Relaxed structures: Cmcm Pd3S(001) on C2/m Al2O3(100)

4 cells of Pd3S(001) on 5 of Al2O3(100), with [010] along [001]; the film is strained by +4.7% and −1.5% in the plane and −3.4% along its normal. The learned potential PET-MAD placed the film on the substrate, for up to three pairs of terminations. DFT then relaxed up to 6 Å on each side of the interface, with the rest of the substrate held and the rest of the film rigid, and the same atoms of each slab alone.

The interface (80 Al, 120 O, 48 Pd and 16 S atoms), relaxed in r2SCAN+rVV10:
264
Lattice="0 5.6097 0 -14.5143 0 0 0 0 48" pbc="T T F"
O -13.062 1.139 7.157
O -10.16 1.139 7.157
O -7.257 1.139 7.157
O -4.354 1.139 7.157
O -1.451 1.139 7.157
O -13.063 4.311 7.182
O -10.161 4.311 7.182
O -7.258 4.311 7.182
O -4.355 4.311 7.182
O -1.452 4.311 7.182
Al -11.611 5.534 7.416
Al -8.708 5.534 7.416
Al -5.805 5.534 7.416
Al -2.903 5.534 7.416
Al 0 5.534 7.416
Al -13.062 2.719 7.996
Al -10.159 2.719 7.996
Al -7.256 2.719 7.996
Al -4.354 2.719 7.996
Al -1.451 2.719 7.996
O -11.611 2.703 9.011
O -8.708 2.703 9.011
O -5.805 2.703 9.011
O -2.902 2.703 9.011
O 0.001 2.703 9.011
O -11.611 5.559 9.235
O -8.708 5.559 9.235
O -5.805 5.559 9.235
O -2.902 5.559 9.235
O 0.001 5.559 9.235
Al -13.062 5.522 10.201
Al -10.159 5.522 10.201
Al -7.257 5.522 10.201
Al -4.354 5.522 10.201
Al -1.451 5.522 10.201
Al -11.611 2.798 10.893
Al -8.708 2.798 10.893
Al -5.805 2.798 10.893
Al -2.902 2.798 10.893
Al 0.001 2.798 10.893
O -13.062 3.965 10.985
O -10.159 3.965 10.985
O -7.256 3.965 10.985
O -4.354 3.965 10.985
O -1.451 3.965 10.985
O -13.062 1.454 11.091
O -10.159 1.454 11.091
O -7.256 1.454 11.091
O -4.353 1.454 11.091
O -1.451 1.454 11.091
O -11.611 2.636 12.839
O -8.709 2.636 12.839
O -5.806 2.636 12.839
O -2.903 2.636 12.839
O 0 2.636 12.839
O -11.611 0.106 12.967
O -8.709 0.106 12.967
O -5.806 0.106 12.967
O -2.903 0.106 12.967
O 0 0.106 12.967
Al -13.063 1.284 13.009
Al -10.16 1.284 13.009
Al -7.257 1.284 13.009
Al -4.354 1.284 13.009
Al -1.451 1.284 13.009
Al -11.611 4.162 13.777
Al -8.709 4.162 13.777
Al -5.806 4.162 13.777
Al -2.903 4.162 13.777
Al 0 4.162 13.777
O -13.063 4.113 14.758
O -10.16 4.113 14.758
O -7.257 4.113 14.758
O -4.354 4.113 14.758
O -1.451 4.113 14.758
O -13.063 1.406 14.867
O -10.16 1.406 14.867
O -7.257 1.406 14.867
O -4.354 1.406 14.867
O -1.451 1.406 14.867
Al -11.611 1.357 15.849
Al -8.709 1.357 15.849
Al -5.806 1.357 15.849
Al -2.903 1.357 15.849
Al 0 1.357 15.849
Al -13.063 4.235 16.617
Al -10.16 4.235 16.617
Al -7.257 4.235 16.617
Al -4.354 4.235 16.617
Al -1.451 4.235 16.617
O -11.611 5.413 16.659
O -8.709 5.413 16.659
O -5.806 5.413 16.659
O -2.903 5.413 16.659
O 0 5.413 16.659
O -11.611 2.883 16.787
O -8.709 2.883 16.787
O -5.806 2.883 16.787
O -2.903 2.883 16.787
O 0 2.883 16.787
O -13.063 4.061 18.54
O -10.16 4.061 18.54
O -7.257 4.061 18.54
O -4.354 4.061 18.54
O -1.451 4.061 18.54
O -13.063 1.531 18.669
O -10.16 1.531 18.669
O -7.257 1.531 18.669
O -4.354 1.531 18.669
O -1.451 1.531 18.669
Al -11.611 2.709 18.71
Al -8.709 2.709 18.71
Al -5.806 2.709 18.71
Al -2.903 2.709 18.71
Al 0 2.709 18.71
Al -13.063 5.587 19.479
Al -10.16 5.587 19.479
Al -7.257 5.587 19.479
Al -4.354 5.587 19.479
Al -1.451 5.587 19.479
O -11.611 5.538 20.46
O -8.709 5.538 20.46
O -5.806 5.538 20.46
O -2.903 5.538 20.46
O 0 5.538 20.46
O -11.611 2.831 20.569
O -8.709 2.831 20.569
O -5.806 2.831 20.569
O -2.903 2.831 20.569
O 0 2.831 20.569
Al -13.063 2.782 21.551
Al -10.16 2.782 21.551
Al -7.257 2.782 21.551
Al -4.354 2.782 21.551
Al -1.451 2.782 21.551
Al -11.611 0.05 22.319
Al -8.709 0.05 22.319
Al -5.806 0.05 22.319
Al -2.903 0.05 22.319
Al 0 0.05 22.319
O -13.063 1.228 22.361
O -10.16 1.228 22.361
O -7.257 1.228 22.361
O -4.354 1.228 22.361
O -1.451 1.228 22.361
O -13.063 4.308 22.489
O -10.16 4.308 22.489
O -7.257 4.308 22.489
O -4.354 4.308 22.489
O -1.451 4.308 22.489
O -11.619 5.486 24.244
O -8.709 5.486 24.242
O -5.804 5.487 24.244
O -2.901 5.483 24.243
O 0.001 5.487 24.255
O -11.618 2.967 24.351
O -8.707 2.97 24.352
O -5.805 2.97 24.358
O -2.903 2.967 24.353
O -0.001 2.966 24.373
Al -13.062 4.138 24.431
Al -10.161 4.136 24.425
Al -7.258 4.14 24.432
Al -4.355 4.138 24.426
Al -1.453 4.137 24.428
Al -11.619 1.414 25.148
Al -8.708 1.416 25.145
Al -2.903 1.412 25.144
Al -14.511 1.412 25.175
Al -5.807 1.415 25.151
O -13.056 1.383 26.147
O -10.165 1.391 26.106
O -7.258 1.379 26.117
O -4.35 1.379 26.118
O -1.462 1.377 26.131
O -13.057 4.229 26.314
O -10.164 4.244 26.29
O -7.256 4.238 26.305
O -4.35 4.239 26.3
O -1.463 4.229 26.306
Al -11.599 4.247 27.309
Al -8.716 4.229 27.305
Al -5.803 4.205 27.307
Al -2.91 4.245 27.309
Al -0.005 4.177 27.298
Al -10.137 1.395 27.932
Al -4.378 1.394 27.948
Al -13.041 1.411 27.998
Al -7.282 1.448 27.955
Al -1.456 1.393 27.965
O -11.594 0.206 28.139
O -8.722 0.185 28.129
O -8.729 2.65 28.103
O -5.79 2.626 28.094
O -0.015 2.607 28.098
O -0.022 0.127 28.15
O -5.79 0.153 28.168
O -2.911 0.204 28.155
O -11.577 2.665 28.173
O -2.918 2.65 28.168
Pd -10.75 3.684 30.13
Pd -3.254 3.717 30.162
Pd -6.852 0.668 30.288
Pd -14.187 0.814 30.279
Pd -9.18 1.66 31.552
Pd -4.678 1.654 31.648
S -6.959 2.558 31.551
S -10.546 5.354 31.6
Pd -11.94 1.65 31.722
Pd -1.933 1.684 31.684
S -14.184 2.586 31.665
Pd -8.352 4.431 31.69
S -3.3 5.359 31.661
Pd -5.531 4.387 31.807
Pd -12.807 4.477 31.792
Pd -1.068 4.466 31.767
Pd -14.206 0.897 33.225
Pd -6.964 0.897 33.168
Pd -3.296 3.648 33.224
Pd -10.542 3.651 33.188
Pd -11.969 0.034 34.689
Pd -9.157 0.037 34.694
Pd -4.732 0.036 34.68
Pd -1.905 0.04 34.711
S -10.561 1.941 34.731
Pd -12.776 2.846 34.71
Pd -8.341 2.847 34.72
Pd -5.539 2.838 34.694
Pd -1.084 2.846 34.735
S -14.193 4.753 34.738
S -6.942 4.764 34.711
S -3.314 1.933 34.753
Pd -14.195 0.907 36.244
Pd -6.938 0.907 36.244
Pd -10.566 3.712 36.244
Pd -3.309 3.712 36.244
S -14.191 2.66 37.747
S -6.934 2.66 37.747
S -10.562 5.465 37.747
S -3.305 5.465 37.747
Pd -11.975 1.741 37.761
Pd -9.158 1.744 37.754
Pd -4.718 1.741 37.761
Pd -1.901 1.744 37.754
Pd -12.786 4.549 37.754
Pd -8.346 4.546 37.761
Pd -5.529 4.549 37.754
Pd -1.089 4.546 37.761
Pd -14.195 0.946 39.286
Pd -6.938 0.946 39.286
Pd -10.567 3.751 39.286
Pd -3.31 3.751 39.286
Pd -11.966 0.2 40.651
Pd -9.162 0.196 40.656
Pd -4.709 0.2 40.651
Pd -1.904 0.196 40.656
Pd -12.79 3.001 40.656
Pd -8.337 3.005 40.651
Pd -5.533 3.001 40.656
Pd -1.08 3.005 40.651
S -10.566 2.05 40.894
S -3.308 2.05 40.894
S -14.194 4.854 40.894
S -6.937 4.854 40.894

The strained slab of Cmcm Pd3S(001) alone (48 Pd and 16 S atoms), relaxed in r2SCAN+rVV10:
64
Lattice="0 5.6097 0 -14.5143 0 0 0 0 24" pbc="T T F"
Pd -14.197 0.687 6.671
Pd -6.941 0.688 6.67
Pd -10.581 3.494 6.671
Pd -3.323 3.493 6.67
S -14.202 2.522 7.946
S -6.944 2.522 7.947
S -10.57 5.327 7.948
S -3.313 5.327 7.947
Pd -11.963 1.591 8.109
Pd -9.184 1.596 8.098
Pd -4.706 1.591 8.108
Pd -1.927 1.595 8.098
Pd -12.813 4.398 8.112
Pd -8.335 4.398 8.097
Pd -5.555 4.398 8.11
Pd -1.078 4.398 8.098
Pd -14.206 0.842 9.577
Pd -6.949 0.842 9.576
Pd -10.57 3.647 9.577
Pd -3.314 3.647 9.577
Pd -11.981 0.009 11.078
Pd -9.169 0.01 11.082
Pd -4.724 0.009 11.078
Pd -1.912 0.01 11.082
S -10.574 1.919 11.111
S -3.317 1.919 11.111
Pd -12.796 2.814 11.077
Pd -8.351 2.815 11.083
Pd -5.539 2.814 11.077
Pd -1.094 2.815 11.083
S -14.203 4.724 11.11
S -6.946 4.724 11.11
Pd -14.203 0.874 12.621
Pd -6.946 0.874 12.621
Pd -10.574 3.679 12.621
Pd -3.317 3.679 12.621
Pd -11.982 1.708 14.139
Pd -9.165 1.711 14.131
Pd -4.725 1.708 14.139
Pd -1.908 1.711 14.131
S -14.198 2.627 14.124
S -6.941 2.627 14.124
Pd -12.794 4.516 14.131
Pd -8.354 4.513 14.139
Pd -5.537 4.516 14.131
Pd -1.097 4.513 14.139
S -10.57 5.432 14.124
S -3.313 5.432 14.124
Pd -14.203 0.913 15.663
Pd -6.946 0.913 15.663
Pd -10.575 3.718 15.663
Pd -3.317 3.718 15.663
Pd -11.974 0.167 17.028
Pd -9.169 0.164 17.033
Pd -4.717 0.167 17.028
Pd -1.912 0.164 17.033
Pd -12.798 2.968 17.033
Pd -8.345 2.972 17.028
Pd -5.541 2.968 17.033
Pd -1.088 2.972 17.028
S -10.573 2.017 17.271
S -3.316 2.017 17.271
S -14.202 4.822 17.271
S -6.945 4.822 17.271

The interface (80 Al, 120 O, 48 Pd and 16 S atoms), relaxed in r2SCAN+rVV10:
264
Lattice="0 5.6097 0 -14.5143 0 0 0 0 48" pbc="T T F"
O -13.062 1.139 6.892
O -10.16 1.139 6.892
O -7.257 1.139 6.892
O -4.354 1.139 6.892
O -1.451 1.139 6.892
O -13.063 4.311 6.917
O -10.161 4.311 6.917
O -7.258 4.311 6.917
O -4.355 4.311 6.917
O -1.452 4.311 6.917
Al -11.611 5.534 7.151
Al -8.708 5.534 7.151
Al -5.805 5.534 7.151
Al -2.903 5.534 7.151
Al 0 5.534 7.151
Al -13.062 2.719 7.731
Al -10.159 2.719 7.731
Al -7.256 2.719 7.731
Al -4.354 2.719 7.731
Al -1.451 2.719 7.731
O -11.611 2.703 8.746
O -8.708 2.703 8.746
O -5.805 2.703 8.746
O -2.902 2.703 8.746
O 0.001 2.703 8.746
O -11.611 5.559 8.97
O -8.708 5.559 8.97
O -5.805 5.559 8.97
O -2.902 5.559 8.97
O 0.001 5.559 8.97
Al -13.062 5.522 9.936
Al -10.159 5.522 9.936
Al -7.257 5.522 9.936
Al -4.354 5.522 9.936
Al -1.451 5.522 9.936
Al -11.611 2.798 10.627
Al -8.708 2.798 10.627
Al -5.805 2.798 10.627
Al -2.902 2.798 10.627
Al 0.001 2.798 10.627
O -13.062 3.965 10.72
O -10.159 3.965 10.72
O -7.256 3.965 10.72
O -4.354 3.965 10.72
O -1.451 3.965 10.72
O -13.062 1.454 10.825
O -10.159 1.454 10.825
O -7.256 1.454 10.825
O -4.353 1.454 10.825
O -1.451 1.454 10.825
O -11.611 2.636 12.573
O -8.709 2.636 12.573
O -5.806 2.636 12.573
O -2.903 2.636 12.573
O 0 2.636 12.573
O -11.611 0.106 12.702
O -8.709 0.106 12.702
O -5.806 0.106 12.702
O -2.903 0.106 12.702
O 0 0.106 12.702
Al -13.063 1.284 12.743
Al -10.16 1.284 12.743
Al -7.257 1.284 12.743
Al -4.354 1.284 12.743
Al -1.451 1.284 12.743
Al -11.611 4.162 13.511
Al -8.709 4.162 13.511
Al -5.806 4.162 13.511
Al -2.903 4.162 13.511
Al 0 4.162 13.511
O -13.063 4.113 14.493
O -10.16 4.113 14.493
O -7.257 4.113 14.493
O -4.354 4.113 14.493
O -1.451 4.113 14.493
O -13.063 1.406 14.602
O -10.16 1.406 14.602
O -7.257 1.406 14.602
O -4.354 1.406 14.602
O -1.451 1.406 14.602
Al -11.611 1.357 15.584
Al -8.709 1.357 15.584
Al -5.806 1.357 15.584
Al -2.903 1.357 15.584
Al 0 1.357 15.584
Al -13.063 4.235 16.352
Al -10.16 4.235 16.352
Al -7.257 4.235 16.352
Al -4.354 4.235 16.352
Al -1.451 4.235 16.352
O -11.611 5.413 16.394
O -8.709 5.413 16.394
O -5.806 5.413 16.394
O -2.903 5.413 16.394
O 0 5.413 16.394
O -11.611 2.883 16.522
O -8.709 2.883 16.522
O -5.806 2.883 16.522
O -2.903 2.883 16.522
O 0 2.883 16.522
O -13.063 4.061 18.275
O -10.16 4.061 18.275
O -7.257 4.061 18.275
O -4.354 4.061 18.275
O -1.451 4.061 18.275
O -13.063 1.531 18.403
O -10.16 1.531 18.403
O -7.257 1.531 18.403
O -4.354 1.531 18.403
O -1.451 1.531 18.403
Al -11.611 2.709 18.445
Al -8.709 2.709 18.445
Al -5.806 2.709 18.445
Al -2.903 2.709 18.445
Al 0 2.709 18.445
Al -13.063 5.587 19.213
Al -10.16 5.587 19.213
Al -7.257 5.587 19.213
Al -4.354 5.587 19.213
Al -1.451 5.587 19.213
O -11.611 5.538 20.195
O -8.709 5.538 20.195
O -5.806 5.538 20.195
O -2.903 5.538 20.195
O 0 5.538 20.195
O -11.611 2.831 20.304
O -8.709 2.831 20.304
O -5.806 2.831 20.304
O -2.903 2.831 20.304
O 0 2.831 20.304
Al -13.063 2.782 21.286
Al -10.16 2.782 21.286
Al -7.257 2.782 21.286
Al -4.354 2.782 21.286
Al -1.451 2.782 21.286
Al -11.611 0.05 22.054
Al -8.709 0.05 22.054
Al -5.806 0.05 22.054
Al -2.903 0.05 22.054
Al 0 0.05 22.054
O -13.063 1.228 22.096
O -10.16 1.228 22.096
O -7.257 1.228 22.096
O -4.354 1.228 22.096
O -1.451 1.228 22.096
O -13.063 4.308 22.224
O -10.16 4.308 22.224
O -7.257 4.308 22.224
O -4.354 4.308 22.224
O -1.451 4.308 22.224
O -14.508 5.489 23.991
O -11.617 5.489 23.991
O -8.713 5.485 23.976
O -5.806 5.484 23.973
O -2.898 5.485 23.976
O -14.508 2.969 24.111
O -11.618 2.969 24.111
O -8.714 2.974 24.085
O -5.806 2.976 24.083
O -2.897 2.974 24.085
Al -13.063 4.143 24.177
Al -10.164 4.141 24.169
Al -7.26 4.141 24.158
Al -4.351 4.141 24.158
Al -1.448 4.141 24.169
Al -14.501 1.414 24.908
Al -11.625 1.414 24.908
Al -8.715 1.417 24.865
Al -5.806 1.418 24.858
Al -2.896 1.417 24.865
O -7.258 1.384 25.823
O -4.353 1.383 25.823
O -13.063 1.382 25.906
O -10.156 1.381 25.851
O -1.455 1.381 25.851
O -7.263 4.24 26.032
O -4.348 4.241 26.032
O -13.063 4.239 26.068
O -10.156 4.238 26.05
O -1.455 4.238 26.051
Al -5.806 4.228 27.024
Al -11.603 4.22 27.063
Al -8.703 4.218 27.053
Al -2.909 4.218 27.053
Al -0.008 4.22 27.063
Al -7.247 1.411 27.641
Al -4.364 1.411 27.641
Al -10.145 1.409 27.669
Al -1.466 1.409 27.669
Al -13.062 1.395 27.772
O -5.806 2.647 27.84
O -11.58 0.177 27.912
O -8.688 0.188 27.893
O -5.806 0.189 27.854
O -2.923 0.188 27.893
O -0.03 0.177 27.912
O -11.587 2.647 27.904
O -8.692 2.631 27.863
O -2.92 2.631 27.863
O -0.024 2.647 27.904
S -13.06 1.403 30.491
S -9.438 4.221 30.62
S -2.167 4.221 30.62
S -5.803 1.441 30.729
Pd -14.481 3.282 30.747
Pd -11.639 3.282 30.745
Pd -10.808 0.491 30.841
Pd -8.003 0.494 30.75
Pd -3.602 0.493 30.751
Pd -0.797 0.491 30.841
Pd -7.216 3.308 30.796
Pd -4.389 3.308 30.797
Pd -13.06 5.284 32.143
Pd -9.43 2.516 32.194
Pd -2.177 2.516 32.194
Pd -5.803 5.315 32.226
S -9.436 0.802 33.742
S -2.166 0.802 33.743
Pd -14.46 1.689 33.657
Pd -11.658 1.688 33.656
Pd -7.216 1.694 33.696
Pd -4.388 1.692 33.696
S -13.058 3.619 33.719
Pd -10.847 4.494 33.665
Pd -8.029 4.498 33.692
Pd -3.575 4.5 33.692
Pd -0.757 4.492 33.664
S -5.801 3.598 33.76
Pd -9.431 2.57 35.238
Pd -2.174 2.57 35.238
Pd -13.06 5.375 35.238
Pd -5.803 5.375 35.238
Pd -10.841 0.599 36.74
Pd -8.022 0.603 36.737
Pd -3.584 0.599 36.74
Pd -0.765 0.603 36.737
Pd -14.47 3.404 36.74
Pd -11.65 3.407 36.737
Pd -7.213 3.404 36.74
Pd -4.393 3.407 36.737
S -13.057 1.521 36.752
S -5.799 1.521 36.752
S -9.428 4.326 36.752
S -2.171 4.326 36.752
Pd -9.432 2.572 38.266
Pd -2.175 2.572 38.266
Pd -13.061 5.377 38.266
Pd -5.804 5.377 38.266
Pd -14.464 1.807 39.727
Pd -11.654 1.802 39.732
Pd -7.207 1.807 39.727
Pd -4.397 1.802 39.732
Pd -10.836 4.612 39.727
Pd -8.026 4.607 39.732
Pd -3.579 4.612 39.727
Pd -0.769 4.607 39.732
S -9.428 0.844 39.904
S -2.171 0.844 39.904
S -13.057 3.648 39.904
S -5.8 3.648 39.904
Pd -9.432 2.73 41.132
Pd -2.175 2.73 41.132
Pd -13.061 5.535 41.132
Pd -5.804 5.535 41.132

The strained slab of Cmcm Pd3S(001) alone (48 Pd and 16 S atoms), relaxed in r2SCAN+rVV10:
64
Lattice="0 5.6097 0 -14.5143 0 0 0 0 24" pbc="T T F"
S -13.06 1.354 6.668
S -5.804 1.353 6.668
S -9.432 4.159 6.668
S -2.175 4.158 6.668
Pd -10.829 0.42 6.985
Pd -8.036 0.42 6.986
Pd -3.572 0.418 6.987
Pd -0.779 0.418 6.987
Pd -14.457 3.223 6.988
Pd -11.664 3.225 6.984
Pd -7.201 3.224 6.986
Pd -4.408 3.224 6.986
Pd -9.434 2.476 8.324
Pd -2.176 2.475 8.324
Pd -13.06 5.28 8.324
Pd -5.805 5.28 8.324
Pd -14.469 1.665 9.809
Pd -11.655 1.665 9.809
Pd -7.212 1.665 9.809
Pd -4.397 1.665 9.809
Pd -10.84 4.47 9.81
Pd -8.026 4.47 9.809
Pd -3.584 4.47 9.81
Pd -0.769 4.47 9.808
S -9.433 0.781 9.888
S -2.176 0.781 9.889
S -13.062 3.586 9.889
S -5.805 3.586 9.889
Pd -9.433 2.549 11.379
Pd -2.176 2.549 11.379
Pd -13.062 5.354 11.379
Pd -5.804 5.354 11.379
Pd -10.843 0.578 12.881
Pd -8.024 0.581 12.877
Pd -3.586 0.578 12.881
Pd -0.767 0.581 12.877
S -13.058 1.5 12.893
S -5.801 1.5 12.893
Pd -14.472 3.382 12.881
Pd -11.652 3.386 12.877
Pd -7.215 3.382 12.881
Pd -4.395 3.386 12.877
S -9.43 4.304 12.893
S -2.173 4.304 12.893
Pd -9.434 2.551 14.406
Pd -2.177 2.551 14.406
Pd -13.063 5.355 14.406
Pd -5.806 5.355 14.406
Pd -14.466 1.786 15.868
Pd -11.656 1.781 15.873
Pd -7.209 1.786 15.868
Pd -4.399 1.781 15.873
Pd -10.838 4.59 15.868
Pd -8.027 4.585 15.873
Pd -3.58 4.59 15.868
Pd -0.77 4.585 15.873
S -9.43 0.822 16.045
S -2.173 0.822 16.045
S -13.059 3.627 16.045
S -5.802 3.627 16.045
Pd -9.434 2.708 17.273
Pd -2.177 2.708 17.273
Pd -13.063 5.513 17.273
Pd -5.806 5.513 17.273
